Relaxed structures: Au3Ca on amorphous SiO2

The learned potential PET-MAD made the oxide and the electrode by melting and quenching. DFT then relaxed the atoms toward forces of 0.1 eV/Å.

A periodic stack of oxide and electrode (Au38Ca13O68Si34), relaxed in r2SCAN:
153
Lattice="10.5 0 0 0 10.5 0 0 0 25.6221" pbc="T T T"
Si 5.42 1.454 0.001
O 5.084 10.364 0.047
O 4.023 2.245 0.056
Si 2.222 7.511 0.194
O 1.826 5.934 0.269
O 6.391 8.102 0.334
O 8.274 3.614 0.495
O 8.816 9.227 0.537
Si 4.95 8.836 0.582
Si 2.792 2.765 0.934
O 6.448 1.829 1.191
Si 7.727 8.268 1.244
O 1.716 8.427 1.421
O 8.446 6.843 1.627
O 2.132 1.536 1.74
Si 7.824 2.543 1.677
O 8.989 1.418 1.925
O 3.339 3.816 2.028
O 4.649 8.949 2.166
O 7.214 8.822 2.673
O 10.452 9.679 2.821
Si 1.446 8.963 2.948
O 7.467 3.231 3.133
Si 9.705 0.601 3.165
Si 8.617 6.481 3.188
Si 1.941 1.29 3.324
Si 5.742 9.188 3.324
O 2.344 10.227 3.53
Si 3.494 3.808 3.64
O 9.589 5.211 3.65
O 5.976 0.244 3.733
O 0.403 1.535 3.749
O 1.818 7.684 3.855
O 5.034 3.576 4.022
O 7.203 6.257 3.971
O 2.879 5.188 4.139
O 2.761 2.41 4.206
O 9.474 7.5 4.181
O 8.61 0.452 4.316
Si 6.542 3.31 4.48
O 5.301 8.378 4.616
Si 7.116 0.432 4.892
Si 2.357 6.541 4.929
Si 9.985 6.139 4.99
O 6.749 1.955 5.413
O 0.925 6.036 5.603
Si 7.26 5.977 5.596
O 6.83 4.403 5.661
O 3.332 7.009 6.04
O 7.023 9.74 5.955
O 8.84 5.915 6.159
Si 5.774 8.584 6.207
O 6.507 7.09 6.451
Ca 2.335 1.87 7.017
Ca 6.606 2.469 7.82
Au 4.604 9.765 7.814
Au 9.919 2.549 8.016
Ca 3.226 6.913 8.183
Au 4.25 3.964 8.591
Au 1.57 4.251 8.553
Ca 9.402 5.485 8.622
Au 1.95 9.936 8.788
Au 3.948 1.271 9.485
Ca 9.644 0.095 9.819
Au 6.467 5.202 9.812
Au 0.545 7.82 9.849
Au 6.503 0.151 9.866
Au 5.616 7.939 10.055
Au 8.246 3.088 10.191
Au 8.361 7.737 10.253
Au 3.875 5.741 10.938
Au 1.055 5.282 11.079
Au 3.145 8.44 11.194
Au 5.63 2.548 11.275
Au 0.106 2.527 11.443
Au 2.139 0.599 11.491
Au 8.504 5.293 11.887
Au 7.719 9.735 12.104
Ca 4.871 0.107 12.695
Ca 2.847 3.328 12.684
Ca 6.244 7.056 12.847
Au 10.363 0.13 12.937
Ca 10.256 7.586 12.909
Ca 8.17 2.331 13.272
Au 5.663 4.162 13.468
Au 0.066 4.589 13.603
Au 3.434 6.181 13.636
Au 2.242 9.241 13.691
Au 7.892 5.231 14.716
Au 8.29 9.736 14.696
Au 4.281 8.205 15.345
Au 2.109 4.501 15.546
Au 5.82 0.053 15.744
Au 4.042 2.321 15.705
Au 1.296 1.917 15.785
Au 1.7 7.246 15.796
Au 0.364 9.763 15.813
Au 6.757 2.722 15.901
Au 9.468 7.268 15.924
Au 6.806 7.741 16.057
Au 9.125 1.45 16.192
Ca 5.023 5.286 16.196
Ca 9.904 4.326 16.613
Ca 3.031 10.216 16.907
O 3.339 9.855 19.361
O 4.633 4.663 19.545
O 3.316 2.149 19.59
O 7.861 0.469 19.704
O 4.948 7.416 19.721
O 9.924 9.146 19.953
O 5.818 2.362 20.098
Si 4.52 8.944 20.148
Si 4.418 3.182 20.249
O 5.597 10.157 20.228
Si 2.927 0.731 20.271
O 1.329 0.599 20.397
Si 6.53 0.976 20.493
Si 4.883 5.972 20.536
Si 8.588 9.844 20.62
Si 0.352 9.986 21.033
O 7.511 8.841 21.328
O 6.205 5.554 21.45
O 3.611 5.997 21.56
O 3.923 8.684 21.636
O 9.532 0.15 21.737
O 3.68 0.706 21.721
O 3.905 3.47 21.779
O 7.079 1.214 22.012
O 1.136 9.075 22.098
Si 3.59 4.806 22.683
Si 4.069 9.922 22.674
Si 6.89 8.729 22.846
Si 6.272 5.741 23.11
O 5.641 9.793 23.131
O 6.188 7.342 23.192
Si 7.476 1.719 23.495
O 8.445 3.014 23.484
O 2.191 4.8 23.491
O 4.888 5.06 23.657
O 8.245 8.816 23.715
Si 1.394 9.284 23.684
O 2.894 9.95 23.803
O 7.548 5.28 24.016
O 6.057 1.973 24.228
O 1.467 7.873 24.427
O 0.132 10.056 24.359
O 8.265 0.72 24.49
Si 8.634 4.182 24.606
O 10.173 4.768 24.595
Si 9.049 9.838 24.675
Si 1.295 4.765 24.872
O 1.651 3.373 25.602
O 3.803 7.871 25.589

A periodic stack of oxide and electrode (Au38Ca13O68Si34), relaxed in r2SCAN:
153
Lattice="10.5 0 0 0 10.5 0 0 0 26.3764" pbc="T T T"
O 1.057 6.278 0.08
O 3.226 0.418 0.236
O 2.26 3.987 0.825
O 9.671 7.958 1.105
O 4.912 9.093 1.093
Si 6.273 8.254 1.247
Si 0.137 6.687 1.368
O 7.487 9.284 1.497
Si 3.809 10.178 1.534
O 9.786 5.318 1.621
O 1.294 1.762 2.107
Si 8.969 9.05 2.106
O 2.549 9.356 2.125
O 9.734 10.477 2.058
Si 2.003 3.236 2.268
O 4.51 0.805 2.467
O 9.451 2.682 2.509
O 6.104 7.209 2.485
O 1.043 7.175 2.627
Si 10.343 1.31 2.745
Si 9.887 4.224 2.821
O 3.363 3.031 3.117
O 3.55 7.073 3.067
Si 2.285 8.091 3.108
O 0.984 4.137 3.166
Si 4.994 7.533 3.642
O 8.835 8.415 3.588
Si 4.089 1.709 3.74
O 8.995 4.898 3.958
O 5.004 9.061 4.15
O 0.019 0.902 4.31
O 5.335 2.325 4.633
O 2.081 8.759 4.564
O 3.146 0.824 4.68
O 8.07 2.33 4.853
O 5.238 6.939 5.148
Si 8.465 8.383 5.182
Si 6.63 2.899 5.352
O 6.769 4.576 5.374
Si 8.365 5.188 5.398
O 7.035 9.012 5.53
Si 2.728 9.965 5.488
O 8.474 6.781 5.669
Si 10.436 0.229 5.798
Si 5.422 8.601 5.88
O 9.596 9.341 5.86
Si 8.696 2.566 6.401
O 9.137 4.151 6.431
O 3.975 9.398 6.355
O 1.428 10.446 6.357
O 9.717 1.39 6.733
Ca 5.005 5.606 6.908
O 7.071 2.546 6.959
Au 6.06 7.963 8.157
Au 3.423 3.725 8.583
Au 3.967 1.092 9.102
Ca 6.486 2.815 9.26
Au 1.425 1.941 9.488
Au 6.404 10.327 9.539
Au 9.665 3.397 9.684
Au 7.935 5.51 9.753
Au 5.283 5.693 9.849
Au 2.613 5.955 10.078
Au 10.488 6.082 10.343
Ca 4.144 8.708 10.474
Au 7.256 7.986 10.678
Au 1.307 8.232 11.541
Ca 2.958 3.277 11.609
Au 5.035 1.105 11.697
Au 7.761 1.686 11.712
Au 0.006 1.615 11.923
Au 2.424 0.236 12.059
Au 5.922 3.861 12.173
Ca 9.088 4.388 12.438
Au 4.452 6.293 12.413
Au 9.234 7.443 12.556
Au 7.555 9.71 12.937
Au 3.504 8.709 13.577
Ca 1.772 6.235 13.79
Au 1.077 3.372 13.96
Ca 10.482 9.809 14.048
Au 8.951 2.009 14.341
Ca 6.578 7.29 14.306
Ca 5.899 1.564 14.364
Au 4.651 4.635 14.582
Au 7.413 4.392 14.944
Au 9.517 6.516 15.11
Au 7.619 9.903 15.747
Au 3.957 7.125 16.001
Au 4.409 9.885 16.071
Au 2.629 4.398 16.434
Au 1.852 1.738 16.459
Au 1.629 9.506 16.536
Ca 10.192 3.833 16.727
Au 1.274 6.782 16.698
Au 9.806 0.72 16.803
Au 4.519 2.309 16.856
Au 7.36 2.344 16.865
Au 6.317 7.963 17.393
Au 8.149 5.791 17.505
Ca 5.374 5.061 17.718
Ca 9.453 8.361 17.781
Ca 6.005 0.22 18.346
O 10.313 3.234 19.119
O 2.117 2.002 19.867
Si 0.525 2.081 20.131
O 5.677 5.493 20.127
O 4.628 0.851 20.223
O 10.431 0.571 20.322
O 10.03 8.324 20.354
Si 9.843 4.145 20.456
Si 3.513 2.069 20.634
O 8.229 4.129 20.569
O 4.154 3.528 20.727
O 10.351 5.667 20.788
Si 7.153 5.289 20.911
O 7.953 6.683 21.102
Si 10.296 9.736 21.231
Si 9.547 7 21.254
O 0.139 3.062 21.411
Si 4.868 4.792 21.438
Si 4.49 0.243 21.781
O 3.785 9.3 21.904
O 3.394 1.424 22.145
O 1.141 9.518 22.111
O 8.933 9.775 22.144
O 6.309 4.667 22.216
O 3.788 5.522 22.365
O 5.877 0.365 22.587
O 9.75 7.46 22.821
Si 2.488 9.07 22.899
O 2.449 7.519 23.341
Si 8.817 8.697 23.397
O 9.993 1.701 23.693
O 7.398 7.992 23.722
Si 3.499 6.344 23.752
Si 5.965 0.488 24.228
O 4.906 7.028 24.201
O 2.75 9.978 24.198
O 7.442 1.044 24.63
O 9.276 9.662 24.635
Si 9.063 0.796 24.74
O 4.659 1.35 24.671
Si 6.118 7.96 24.736
O 5.683 9.517 24.824
O 1.971 1.854 24.866
Si 0.423 2.313 24.945
O 2.853 5.343 24.862
Si 3.159 0.786 25.071
O 0.56 3.918 25.2
Si 1.692 4.872 25.935
O 9.903 1.487 25.998
O 6.519 7.464 26.218

A periodic stack of oxide and electrode (Au38Ca13O68Si34), relaxed in r2SCAN:
153
Lattice="10.5 0 0 0 10.5 0 0 0 26.8702" pbc="T T T"
Si 3.048 4.785 0.242
Si 1.745 9.021 0.455
O 0.648 1.523 0.601
O 1.498 4.964 0.724
Si 0.438 6.205 0.71
O 1.246 7.575 0.912
O 6.326 7.741 1.344
O 3.921 3.967 1.365
Si 4.02 2.332 1.53
O 1.814 9.983 1.752
O 9.82 6.181 1.863
Si 1.326 1.015 1.999
O 2.637 1.908 2.258
O 5.232 1.669 2.361
O 6.977 10.104 2.503
Si 6.767 8.482 2.716
O 0.278 1.117 3.234
O 8.191 7.819 3.234
Si 6.274 0.849 3.306
Si 9.4 6.707 3.336
O 5.429 8.305 3.654
O 7.254 2.019 3.871
O 8.838 5.397 4.088
O 0.288 7.117 4.143
O 5.663 0.109 4.63
O 0.019 3.326 4.645
O 3.181 9.971 4.621
Si 10.496 1.701 4.727
Si 4.692 9.289 4.748
O 4.829 4.327 4.981
O 2.346 5.379 5.091
O 3.746 1.907 5.176
Si 9.548 4.507 5.235
Si 7.705 2.302 5.421
Si 1.121 6.467 5.422
O 9.064 1.325 5.464
Si 2.819 0.663 5.703
O 1.211 1.126 5.665
Si 4.792 2.913 5.861
O 8.289 3.739 5.898
Si 3.678 5.021 5.942
O 10.475 5.507 6.129
O 4.565 8.463 6.112
O 6.25 2.289 6.226
O 1.877 7.61 6.265
O 3.853 3.69 7.022
O 3.953 6.185 7.024
Si 3.347 7.809 7.144
O 3.05 0.376 7.258
Ca 1.066 1.11 8.29
Ca 4.252 9.852 9.034
Ca 4.297 4.898 9.063
Au 8.573 1.537 9.263
Au 10.195 3.736 9.783
Au 7.288 4.11 9.862
Au 7.124 9.643 10.02
Au 9.974 9.788 10.005
Au 6.475 6.887 10.191
Au 1.641 8.069 10.323
Au 2.291 2.786 10.649
Au 1.718 5.405 10.7
Au 2.077 0.13 10.953
Ca 9.374 6.621 10.988
Au 6.406 1.797 11.128
Au 3.966 6.909 11.313
Ca 9.4 1.933 12.032
Ca 5.726 4.646 12.423
Au 9.563 9.298 12.837
Au 6.898 10.142 12.821
Au 7.386 7.467 13.045
Ca 4.203 0.879 13.155
Au 0.612 5.372 13.461
Ca 1.795 8.192 13.526
Au 1.078 0.698 13.583
Au 2.329 3.179 13.564
Au 8.323 5.053 13.743
Au 4.767 8.326 13.659
Au 7.097 2.16 14.075
Au 3.402 5.765 14.215
Au 9.718 3.022 14.931
Au 4.79 3.367 15.007
Au 9.626 7.214 15.107
Au 9.278 0.362 15.259
Au 6.322 10.175 15.606
Ca 6.301 6.82 15.81
Au 3.526 9.814 15.926
Ca 1.875 1.916 16.279
Au 0.886 4.856 16.335
Au 0.816 9.322 16.309
Au 2.58 7.217 16.705
Au 8.708 4.754 16.942
Au 8.436 8.987 17.056
Au 3.403 4.48 17.156
Ca 7.788 1.883 17.257
Au 4.849 1.675 17.365
Au 6.094 4.372 17.522
Ca 10.427 6.944 18.13
Au 4.647 6.736 18.467
Au 7.44 6.837 18.52
Ca 5.643 9.433 18.498
O 8.007 0.918 19.677
O 10.415 1.83 20.235
O 0.025 9.662 20.259
Si 9.533 0.469 20.379
O 0.568 6.951 20.546
O 1.106 4.222 20.872
O 6.114 10.024 20.959
Si 7.249 0.715 21.176
Si 0.311 8.42 21.307
Si 0.379 2.847 21.407
Si 1.122 5.715 21.533
O 8.717 0.305 21.804
O 2.589 6.203 22.032
O 9.449 8.245 22.111
O 4.295 8.277 22.076
O 6.598 1.729 22.274
O 9.615 3.341 22.334
O 1.636 8.612 22.251
Si 5.555 9.239 22.331
O 1.315 1.962 22.412
Si 2.916 7.661 22.692
O 0.117 5.685 22.817
O 6.873 8.487 22.867
Si 8.431 8.412 23.329
O 5.085 10.42 23.345
Si 10.037 4.35 23.556
Si 5.922 1.278 23.712
Si 1.246 2.127 24.033
O 8.581 7.112 24.221
O 8.819 9.677 24.244
O 0.815 3.673 24.304
O 3.087 7.502 24.299
O 5.033 2.448 24.367
O 8.84 4.632 24.601
O 2.635 1.664 24.68
O 0.135 1.243 24.779
O 6.959 0.873 24.871
Si 3.812 2.458 25.436
Si 8.753 6.059 25.394
Si 7.978 10.289 25.48
O 5.359 7.663 25.648
O 3.265 3.943 25.737
Si 3.764 7.553 25.784
O 10.162 6.222 26.162
Si 0.006 0.642 26.269
O 7.366 9.044 26.273
O 0.693 9.675 26.285
O 7.506 6.307 26.389
O 8.925 0.543 26.536
Si 6.635 7.666 26.64
O 3.171 8.836 26.579
O 3.549 6.259 26.723
O 4.149 1.759 26.864

A periodic stack of oxide and electrode (Au38Ca13O68Si34), relaxed in r2SCAN:
153
Lattice="10.5 0 0 0 10.5 0 0 0 25.6748" pbc="T T T"
O 3.46 8.777 0.06
Si 7.474 4.11 0.186
O 6.184 5.084 0.263
O 0.217 2.818 0.612
O 8.846 4.792 0.723
Si 4.665 5.465 0.673
O 2.8 2.201 0.862
O 8.309 9.015 0.856
O 7.271 2.83 1.16
Si 10.191 4.157 1.339
O 0.842 5.304 1.292
O 4.577 6.872 1.495
Si 3.524 8.101 1.541
O 4.118 4.333 1.683
Si 3.74 2.805 2.014
O 2.071 7.546 2.033
O 5.078 1.905 2.101
O 9.905 7.313 2.23
Si 9.078 8.719 2.228
Si 0.835 6.563 2.304
Si 6.575 2.348 2.536
O 3.932 9.206 2.644
O 10.139 9.876 2.58
O 9.973 3.842 2.929
O 7.494 1.193 3.239
O 2.923 2.82 3.408
O 7.905 8.773 3.351
O 6.41 3.528 3.665
O 1.012 5.842 3.806
O 7.194 6.261 3.843
O 1.231 0.858 3.861
Si 0.162 10.153 4.1
Si 4.39 9.483 4.169
Si 0.079 4.533 4.259
Si 7.035 7.827 4.295
O 4.938 0.481 4.384
Si 1.97 2.132 4.499
O 5.54 8.366 4.509
Si 8.064 1.076 4.777
O 0.457 8.823 4.917
O 9.454 0.34 4.963
O 0.967 3.381 5.03
O 9.394 5.19 5.134
O 3.155 9.384 5.242
O 8.15 2.596 5.341
Si 6.733 3.4 5.259
Si 7.944 5.876 5.28
Ca 1.979 7.334 5.596
O 7.89 7.488 5.718
O 7.034 0.279 5.761
O 2.726 1.616 5.827
Si 5.519 0.878 5.88
O 5.593 2.506 5.983
O 6.933 4.824 6.002
Si 2.924 0.02 6.603
O 4.557 0.189 6.954
Ca 9.521 8.823 7.021
Ca 1.753 3.256 7.516
Au 3.176 5.74 7.949
Au 0.265 6.174 8.058
Au 1.337 0.352 8.318
Au 2.112 8.267 8.325
Au 8.117 6.561 8.874
Au 7.172 9.135 9.036
Au 9.154 0.546 9.058
Ca 5.765 4.527 9.101
Au 6.561 1.36 9.351
Au 3.821 1.38 9.618
Au 0.518 2.304 10.011
Au 2.966 3.911 10.138
Au 9.717 4.83 10.364
Au 5.59 7.31 10.524
Au 3.553 9.229 10.585
Au 0.745 9.397 10.695
Ca 2.164 6.572 10.806
Ca 8.429 8.047 11.456
Ca 8.408 2.319 11.568
Au 5.425 2.827 11.614
Au 6 10.044 11.613
Au 7.342 5.259 11.71
Ca 2.317 0.984 12.231
Au 1.06 3.736 12.268
Au 4.666 5.481 12.455
Au 9.785 10.36 12.802
Au 0.689 7.966 13.119
Ca 4.291 8.411 13.538
Au 2.284 5.794 13.704
Au 3.555 3.255 13.949
Au 5.3 0.959 13.964
Ca 9.631 5.358 13.955
Au 7.355 9.178 14.155
Au 6.452 3.611 14.297
Au 6.789 6.338 14.283
Au 8.049 1.323 14.44
Au 0.298 1.98 14.433
Au 2.778 0.708 15.09
Ca 10.482 9.812 15.668
Au 1.081 4.168 15.88
Au 0.931 6.99 15.886
Au 8.857 3.483 16.018
Ca 4.088 5.478 16.02
Au 8.623 7.429 16.137
Au 3.116 8.734 16.241
Au 5.72 7.943 16.336
Au 6.949 5.246 17.04
O 3.306 3.977 17.3
Ca 9.978 5.422 18.013
Si 3.264 3.74 18.84
Si 6.292 4.419 19.146
O 2.338 2.411 19.37
O 4.769 3.825 19.492
O 7.441 3.227 19.571
O 2.05 4.739 19.606
O 10.139 3.518 19.701
Si 1.263 3.392 20.109
O 9.144 1.162 20.261
Si 8.772 2.757 20.32
O 0.023 9.281 20.292
O 6.482 5.564 20.362
O 8.644 7.109 20.444
Si 9.81 0.019 21.172
Si 9.65 8.167 21.153
Si 7.37 6.468 21.313
O 1.206 3.087 21.692
O 8.592 3.075 21.897
O 8.814 9.402 21.885
O 6.605 7.72 22.024
O 0.035 7.293 22.199
O 0.199 0.646 22.384
O 8.006 5.59 22.521
O 2.26 5.18 22.736
Si 1.212 3.981 23.016
Si 8.63 4.2 23.044
O 4.851 9.492 23.298
O 10.198 4.425 23.409
O 3.215 7.492 23.368
Si 6.219 8.541 23.355
Si 0.294 7.654 23.765
O 1.051 9.084 23.787
Si 0.427 0.061 23.889
Si 2.627 6.129 23.975
O 7.319 9.424 24.091
O 1.872 3.322 24.323
O 7.776 3.693 24.326
Si 4.138 8.413 24.303
O 5.546 7.561 24.508
O 9.375 7.82 24.515
O 1.179 6.584 24.583
O 9.541 10.489 24.713
O 1.422 0.895 24.81
Si 8.625 9.189 24.965
O 3.627 5.533 25.095
Si 1.567 2.314 25.528

A periodic stack of oxide and electrode (Au38Ca13O68Si34), relaxed in r2SCAN:
153
Lattice="10.5 0 0 0 10.5 0 0 0 26.3145" pbc="T T T"
O 5.584 4.089 0.207
O 1.317 1.475 0.433
Si 0.653 5.749 0.361
Si 0.35 2.794 0.601
O 7.441 9.228 0.833
O 4.551 7.734 0.875
O 0.848 4.268 1.012
O 0.885 9.408 0.972
O 0.306 6.874 1.488
Si 5.442 4.807 1.624
O 9.714 2.486 1.739
O 6.658 5.957 1.773
O 3.989 5.459 1.923
Si 0.989 8.229 2.089
Si 3.938 7.078 2.215
Si 7.385 9.666 2.357
O 2.498 7.764 2.481
O 5.947 10.453 2.465
O 8.793 10.42 2.688
O 6.065 3.975 2.923
O 8.73 4.675 2.913
Si 9.492 3.275 3.132
Si 7.219 5.15 3.09
O 7.274 8.45 3.439
O 0.257 8.857 3.418
O 4.863 7.283 3.532
O 0.676 0.979 3.806
Si 10.03 10.282 3.754
Si 5.283 0.304 3.889
O 0.403 3.574 3.854
O 4.044 1.318 3.964
O 8.639 2.412 4.209
Si 6.267 7.519 4.297
O 7.064 6.055 4.438
O 6.547 0.929 4.692
Si 0.973 2.34 4.74
O 4.829 9.544 4.816
O 2.433 2.866 5.156
O 9.281 10.484 5.218
Si 3.53 1.702 5.504
Si 8.966 1.569 5.566
O 6.218 7.871 5.904
O 10.46 2.101 6.057
Si 6.289 1.281 6.246
O 2.705 0.607 6.281
O 4.931 2.178 6.292
Si 5.081 9.075 6.413
O 7.778 1.847 6.645
O 6.025 10.385 7.055
Ca 7.609 6.329 7.179
Ca 1.133 0.485 7.773
Au 3.728 8.68 8.256
Au 9.941 7.581 8.682
Au 5.219 6.223 8.844
Au 4.007 3.781 9.236
Au 6.885 3.995 9.362
Ca 2.112 6.227 9.41
Ca 6.072 0.194 9.55
Au 9.18 2.32 9.541
Au 1.317 3.213 9.493
Au 7.205 7.992 9.636
Au 9.105 10.106 9.552
Au 9.557 5.056 9.724
Au 3.215 1.114 9.821
Au 1.717 9.275 10.186
Au 4.301 8.237 10.866
Au 5.213 2.558 11.438
Ca 9.616 7.84 11.537
Au 0.238 0.813 11.577
Ca 5.55 5.641 11.631
Ca 8.067 2.326 12.291
Ca 0.721 4.057 12.34
Au 2.425 6.57 12.362
Au 8.484 5.228 12.5
Au 6.761 8.187 12.517
Au 5.972 0.279 12.632
Ca 2.974 1.077 12.931
Au 3.523 4.052 13.105
Au 1.275 9.062 13.154
Au 8.729 10.084 13.367
Au 4.105 8.762 13.512
Au 6.286 4.078 14.03
Au 0.16 6.622 14.029
Au 0.012 1.745 14.177
Au 6.149 6.768 15.036
Au 8.653 5.092 15.389
Au 5.008 2.063 15.479
Au 7.78 2.2 15.522
Au 2.282 2.695 15.509
Ca 6.406 9.774 15.482
Au 3.776 5.047 15.669
Au 3.279 10.434 15.783
Au 8.758 7.828 15.851
Au 3.512 7.69 15.999
Au 0.958 8.77 16.129
Au 9.365 0.043 16.191
Au 10.155 3.056 16.736
Ca 0.991 5.781 16.787
Ca 6.289 4.495 17.107
Ca 1.338 0.805 17.771
Si 10.481 3.657 18.997
O 6.822 4.161 19.072
O 0.854 5.209 19.204
O 0.937 2.332 19.602
O 9.266 3.683 20.103
Si 7.724 4.274 20.336
O 1.854 10.48 20.514
Si 1.337 5.996 20.603
O 1.894 7.598 20.56
O 7.98 5.831 20.792
Si 1 1.386 20.939
O 9.031 8.225 20.919
O 10.016 0.662 21.118
O 2.431 4.944 21.202
Si 1.789 9.038 21.387
O 0.036 6.082 21.529
O 6.963 3.525 21.594
Si 9.041 6.712 21.597
Si 9.484 9.651 21.618
O 1.728 2.406 22.041
O 4.264 3.202 22.139
O 0.393 9.11 22.248
Si 2.731 3.745 22.277
O 8.105 9.987 22.365
Si 5.833 2.941 22.571
O 2.86 9.268 22.584
O 6.144 1.33 22.762
O 8.713 6.591 23.181
Si 7.447 0.572 23.351
O 8.619 1.66 23.676
O 2.513 4.561 23.708
O 1.932 7.298 23.892
O 5.984 3.621 24.024
Si 2.384 8.876 24.101
Si 2.673 5.97 24.522
O 7.185 10.277 24.741
O 4.232 6.356 24.784
Si 8.739 6.389 24.78
O 1.34 9.938 24.793
O 3.669 8.915 25.071
Si 8.97 1.895 25.231
O 7.606 5.302 25.226
O 6.142 7.992 25.157
O 8.644 7.928 25.314
O 10.171 2.954 25.444
Si 6.753 3.928 25.393
O 10.099 5.819 25.458
Si 4.638 7.724 25.577
Si 7.388 8.904 25.587
O 9.614 0.489 25.853
O 7.651 2.633 25.859
O 2.112 5.964 26.036
Si 0.684 0.058 26.161

A periodic stack of oxide and electrode (Au38Ca13O68Si34), relaxed in r2SCAN:
153
Lattice="10.5 0 0 0 10.5 0 0 0 24.2966" pbc="T T T"
Si 6.287 5.066 0.322
O 8.671 2.76 0.409
Si 3.539 6.114 0.44
O 5.111 9.818 0.555
O 2.698 4.732 0.718
O 7.656 10 0.736
Si 3.826 0.311 0.813
O 5.034 5.833 0.939
Si 0.032 7.282 0.914
O 0.389 5.703 1.021
O 8.909 7.333 0.996
O 0.628 2.976 1.166
O 2.547 9.91 1.228
O 3.009 7.327 1.329
O 7.46 5.022 1.447
Si 1.292 4.447 1.474
Si 9.649 2.422 1.643
O 3.971 1.404 2.014
Si 8.109 6.375 2.029
O 9.486 0.837 2.078
O 0.749 8.166 2.098
Si 2.335 8.567 2.081
Si 7.989 0.108 2.207
O 7.074 1.392 2.568
O 6.892 7.18 2.708
O 9.227 3.367 2.892
O 1.41 4.412 3.103
O 9.246 6.074 3.134
O 5.393 3.254 3.343
O 7.674 9.533 3.426
Si 4.215 2.076 3.474
O 3.076 8.835 3.527
Si 6.506 2.14 3.884
O 3.142 6.335 3.905
Si 7.017 8.127 4.005
O 2.816 2.489 4.192
O 5.252 1.185 4.441
Si 9.158 3.398 4.492
Si 1.616 3.542 4.451
Si 3.839 7.742 4.479
O 5.441 8.088 4.581
Si 9.367 6.366 4.709
O 7.762 2.601 4.832
O 0.176 2.86 4.957
O 0.433 6.771 5.026
O 8.165 7.452 5.012
Si 2.003 6.273 5.124
O 9.111 4.836 5.306
O 1.913 4.699 5.588
O 2.944 7.443 5.922
Ca 0.008 3.754 7.54
Au 2.107 1.609 7.975
Au 6.251 7.741 8.23
Ca 3.248 7.161 8.383
Ca 4.838 0.484 8.683
Au 9.934 1.059 8.811
Au 1.361 9.601 8.795
Au 7.622 10.029 8.754
Au 7.512 2.451 8.853
Au 3.022 4.048 8.904
Au 5.549 5.223 8.986
Au 8.301 5.534 9.167
Au 0.769 5.686 9.445
Au 9.539 8.029 9.426
Au 5.107 2.925 10.396
Au 9.738 3.363 10.448
Au 3.335 9.218 10.673
Ca 1.912 1.579 10.891
Ca 5.936 7.853 11.056
Ca 8.398 0.455 11.507
Au 2.481 6.743 11.451
Au 6.863 4.934 11.609
Au 0.485 9.191 11.606
Au 4.967 0.633 11.803
Ca 9.513 6.317 12.101
Au 1.293 4.24 12.257
Ca 4.209 4.727 12.924
Au 6.677 2.451 13.031
Au 9.481 2.798 13.148
Au 6.37 9.523 13.535
Ca 2.876 9.09 13.611
Au 2.64 2.159 13.686
Au 0.401 0.421 13.839
Au 6.715 6.729 13.797
Au 8.99 8.882 13.911
Au 1.524 6.349 14.14
Au 4.547 0.619 14.991
Au 9.323 6.419 15.248
Au 4.128 6.758 15.162
Au 8.045 3.847 15.365
Au 5.421 3.387 15.587
Ca 7.737 0.864 15.703
Au 0.199 3.943 15.795
Au 2.879 4.109 15.833
Au 0.312 9.156 16.164
Ca 1.779 1.345 16.451
Au 5.619 8.933 16.527
Au 2.94 8.962 16.67
Ca 6.529 5.963 16.779
Au 8.274 8.501 16.834
Ca 1.278 6.434 17.114
O 7.034 0.826 17.75
O 9.217 1.845 18.653
Si 6.778 8.489 18.774
O 1.556 1.879 18.882
Si 7.618 1.521 19.013
O 6.313 6.851 18.973
O 4.227 2.455 19.186
O 6.857 2.941 19.366
Si 0.013 1.998 19.546
O 1.196 5.779 19.467
O 5.733 9.416 19.789
Si 2.843 2.124 19.928
Si 5.421 3.211 20.015
O 5.156 4.812 20.049
O 7.917 8.622 20.102
O 10.412 3.485 20.237
Si 6.084 6.096 20.387
O 7.539 0.727 20.476
Si 1.145 4.462 20.548
O 0.064 0.787 20.593
O 2.429 3.504 20.698
O 2.925 7.282 20.734
Si 1.412 6.794 20.794
Si 6.97 9.74 20.838
O 3.056 0.906 20.962
O 7.497 5.544 20.974
O 0.463 8.037 21.121
O 5.384 7.113 21.444
O 5.251 2.66 21.552
O 1.125 5.511 21.8
Si 3.936 7.596 21.96
Si 10.496 0.545 22.168
O 7.677 2.826 22.29
O 3.725 9.173 22.318
Si 2.965 0.113 22.368
Si 8.172 5.811 22.417
O 8.856 7.242 22.412
Si 10.056 8.271 22.46
O 6.668 9.568 22.468
O 9.502 9.803 22.496
O 1.396 10.459 22.694
O 10.158 1.999 22.796
Si 6.185 2.603 22.858
O 9.248 4.661 22.888
Si 9.001 3.074 23.152
O 3.531 6.63 23.203
O 6.942 5.941 23.445
O 3.52 0.965 23.645
O 6.217 1.262 23.701
O 0.448 7.92 23.781
O 5.774 3.693 23.978
Si 6.441 10.205 23.956
